Relaxed surfaces of Gd2Zr2O7 (Fd-3m)

Miller indices refer to the conventional cell with roughly a = 10.6 Å. A slab's termination, or an adsorbate's site, needn't be the most stable one. Unless it was free, the lattice is the bulk crystal's, which may come from another functional.

A (111) slab (16 Gd, 56 O and 16 Zr atoms), relaxed in r2SCAN with the first 38 atoms held:
88
Lattice="7.4758 0 0 0 12.9484 0 0 0 27.5879" pbc="T T F"
Zr 0 2.158 11.732
Zr 3.738 2.158 11.732
Gd 1.869 5.395 11.732
Zr 5.607 5.395 11.732
Zr 0 8.632 11.732
Zr 3.738 8.632 11.732
Zr 1.869 11.869 11.732
Gd 5.607 11.869 11.732
O 5.607 1.4 12.268
O 4.016 4.156 12.268
O 7.198 4.156 12.268
O 1.869 7.874 12.268
O 0.278 10.63 12.268
O 3.46 10.63 12.268
O 0.278 1.998 13.794
O 3.46 1.998 13.794
O 5.607 5.716 13.794
O 4.016 8.472 13.794
O 7.198 8.472 13.794
O 1.869 12.19 13.794
O 1.869 5.395 14.021
O 5.607 11.869 14.021
Zr 1.869 1.079 14.784
Gd 5.607 1.079 14.784
Gd 0 4.316 14.784
Gd 3.738 4.316 14.784
Gd 1.869 7.553 14.784
Zr 5.607 7.553 14.784
Gd 0 10.79 14.784
Gd 3.738 10.79 14.784
O 5.607 3.237 15.547
O 1.869 9.711 15.547
O 0.278 0.16 15.774
O 3.46 0.16 15.774
O 1.869 2.916 15.774
O 4.016 6.635 15.774
O 7.198 6.635 15.774
O 5.607 9.39 15.774
O 5.574 1.221 7.742
O 3.872 4.195 7.764
O 3.681 10.765 7.894
O 1.93 1.119 8.137
O 5.587 7.522 8.094
Zr 5.471 3.113 8.428
Gd 3.798 0.007 8.693
Zr 2.041 9.858 8.692
Gd 7.447 0.321 8.841
Gd 2.023 3.209 8.804
Gd 3.947 6.226 8.81
Gd 5.427 9.615 8.811
Gd 7.363 6.522 8.907
O 1.849 5.487 9.455
O 3.371 8.638 9.548
O 0.401 8.795 9.52
O 5.763 11.819 9.482
O 7.154 2.462 9.602
O 5.721 5 9.6
O 1.603 11.537 9.56
O 4.103 2.376 9.692
O 3.449 0.132 11.074
O 1.883 2.913 11.135
O 4.062 6.633 11.144
O 5.589 9.329 11.101
O 0.327 0.219 11.172
O 7.162 6.671 11.166
O 5.607 0.951 17.072
O 1.869 7.456 17.07
O 3.834 10.83 17.059
O 7.379 10.83 17.061
O 0.152 4.403 17.165
O 3.586 4.403 17.163
Gd 5.608 3.252 17.739
Gd 1.867 9.715 17.73
Zr 0.044 6.474 17.801
Zr 3.694 6.474 17.801
Zr 5.607 9.833 17.809
Zr 3.846 12.851 17.801
Zr 7.366 12.852 17.801
Zr 1.869 3.148 17.88
O 0.322 1.863 18.337
O 3.416 1.863 18.337
O 5.607 5.846 18.311
O 4.108 8.454 18.322
O 7.106 8.454 18.322
O 1.869 12.24 18.302
O 5.606 11.838 18.678
O 1.869 5.859 18.896
O 1.872 4.512 19.444

A (111) slab (32 Gd, 112 O and 32 Zr atoms), relaxed in r2SCAN with the first 76 atoms held:
176
Lattice="14.9515 0 0 -7.4758 12.9484 0 0 0 27.5879" pbc="T T F"
Zr 0 2.158 11.732
Zr 3.738 2.158 11.732
Zr 7.476 2.158 11.732
Zr 11.214 2.158 11.732
Gd -1.869 5.395 11.732
Zr 1.869 5.395 11.732
Gd 5.607 5.395 11.732
Zr 9.345 5.395 11.732
Zr -3.738 8.632 11.732
Zr 0 8.632 11.732
Zr 3.738 8.632 11.732
Zr 7.476 8.632 11.732
Gd -5.607 11.869 11.732
Zr -1.869 11.869 11.732
Gd 1.869 11.869 11.732
Zr 5.607 11.869 11.732
O 1.869 1.4 12.268
O 9.345 1.4 12.268
O 0.278 4.156 12.268
O 3.46 4.156 12.268
O 7.754 4.156 12.268
O 10.936 4.156 12.268
O -1.869 7.874 12.268
O 5.607 7.874 12.268
O -3.46 10.63 12.268
O -0.278 10.63 12.268
O 4.016 10.63 12.268
O 7.198 10.63 12.268
O -0.278 1.998 13.794
O 4.016 1.998 13.794
O 7.198 1.998 13.794
O 11.492 1.998 13.794
O 1.869 5.716 13.794
O 9.345 5.716 13.794
O -4.016 8.472 13.794
O 0.278 8.472 13.794
O 3.46 8.472 13.794
O 7.754 8.472 13.794
O -1.869 12.19 13.794
O 5.607 12.19 13.794
O -1.869 5.395 14.021
O 5.607 5.395 14.021
O -5.607 11.869 14.021
O 1.869 11.869 14.021
Gd 1.869 1.079 14.784
Zr 5.607 1.079 14.784
Gd 9.345 1.079 14.784
Zr 13.083 1.079 14.784
Gd 0 4.316 14.784
Gd 3.738 4.316 14.784
Gd 7.476 4.316 14.784
Gd 11.214 4.316 14.784
Gd -1.869 7.553 14.784
Zr 1.869 7.553 14.784
Gd 5.607 7.553 14.784
Zr 9.345 7.553 14.784
Gd -3.738 10.79 14.784
Gd 0 10.79 14.784
Gd 3.738 10.79 14.784
Gd 7.476 10.79 14.784
O 1.869 3.237 15.547
O 9.345 3.237 15.547
O -1.869 9.711 15.547
O 5.607 9.711 15.547
O 4.016 0.16 15.774
O 7.198 0.16 15.774
O 11.492 0.16 15.774
O 14.674 0.16 15.774
O 5.607 2.916 15.774
O 13.083 2.916 15.774
O 0.278 6.635 15.774
O 3.46 6.635 15.774
O 7.754 6.635 15.774
O 10.936 6.635 15.774
O 1.869 9.39 15.774
O 9.345 9.39 15.774
O 0.153 4.236 7.747
O 3.591 4.233 7.746
O -1.865 7.724 7.744
O 5.605 7.722 7.746
O -0.146 10.701 7.744
O 3.884 10.698 7.747
O 1.873 1.217 7.8
O -3.619 10.722 7.794
O 7.358 10.718 7.8
O 5.591 1.071 8.125
O 13.101 1.068 8.126
O 9.343 7.571 8.125
O 1.87 7.552 8.161
Zr 1.87 3.268 8.376
Zr -1.841 9.695 8.376
Zr 5.58 9.695 8.376
Zr 9.341 3.239 8.69
Gd -5.603 9.794 8.656
Gd -7.403 12.906 8.662
Gd -3.807 12.904 8.656
Gd -1.47 3.156 8.825
Gd 5.208 3.157 8.825
Gd 0.024 6.491 8.766
Gd 3.713 6.488 8.766
Gd -3.608 6.86 8.823
Gd 7.346 6.859 8.825
Gd 1.867 9.682 8.766
Gd -0.269 12.643 8.823
Gd 4.008 12.643 8.825
O 7.867 2.39 9.493
O 10.818 2.387 9.484
O 9.339 4.941 9.493
O -2.006 5.317 9.482
O 5.743 5.317 9.491
O 1.868 12.027 9.482
O -5.604 11.868 9.568
O 0.385 2.41 9.724
O 3.356 2.416 9.73
O 1.876 4.994 9.709
O -3.331 8.838 9.723
O -0.346 8.832 9.703
O 4.089 8.827 9.709
O 7.061 8.834 9.73
O -1.844 11.414 9.723
O 5.581 11.41 9.724
O 4.061 0.189 11.172
O 7.167 0.216 11.171
O 11.52 0.211 11.168
O 14.633 0.184 11.167
O 5.637 2.875 11.18
O 13.053 2.866 11.168
O 0.263 6.624 11.188
O 3.485 6.62 11.198
O 7.804 6.63 11.18
O 10.872 6.634 11.171
O 9.342 9.337 11.172
O 1.871 9.408 11.188
O 1.863 0.975 17.114
O 9.351 0.977 17.1
O -0.097 4.361 17.111
O 11.305 4.361 17.1
O -1.87 7.464 17.099
O -3.81 10.832 17.101
O 0.077 10.836 17.099
O 7.562 10.848 17.114
O 3.65 10.851 17.111
O 4.078 4.508 17.545
O 7.171 4.492 17.488
O 5.611 7.163 17.545
Gd -1.865 9.709 17.717
Zr 5.611 3.076 17.764
Gd 1.762 3.179 17.759
Gd 9.435 3.185 17.76
Zr -1.872 3.356 17.786
Zr -3.599 6.437 17.797
Zr -0.139 6.438 17.791
Zr 3.599 6.555 17.765
Zr 7.617 6.551 17.764
Zr -5.566 9.849 17.794
Gd 5.604 9.833 17.759
Zr 1.831 9.85 17.791
Zr -3.837 12.844 17.794
Zr 0.102 12.847 17.797
Zr -7.372 12.888 17.784
Zr 3.633 12.892 17.786
O -0.332 1.968 18.331
O 11.543 1.968 18.333
O -4.091 8.424 18.326
O 0.354 8.428 18.323
O -1.865 12.279 18.326
O 5.605 12.252 18.331
O 4.076 1.871 18.354
O 7.156 1.879 18.367
O 1.787 5.819 18.357
O 9.427 5.811 18.367
O 3.33 8.492 18.357
O 7.894 8.483 18.354
O -1.875 5.403 18.671
O -5.596 11.863 18.671
O 1.86 11.871 18.671
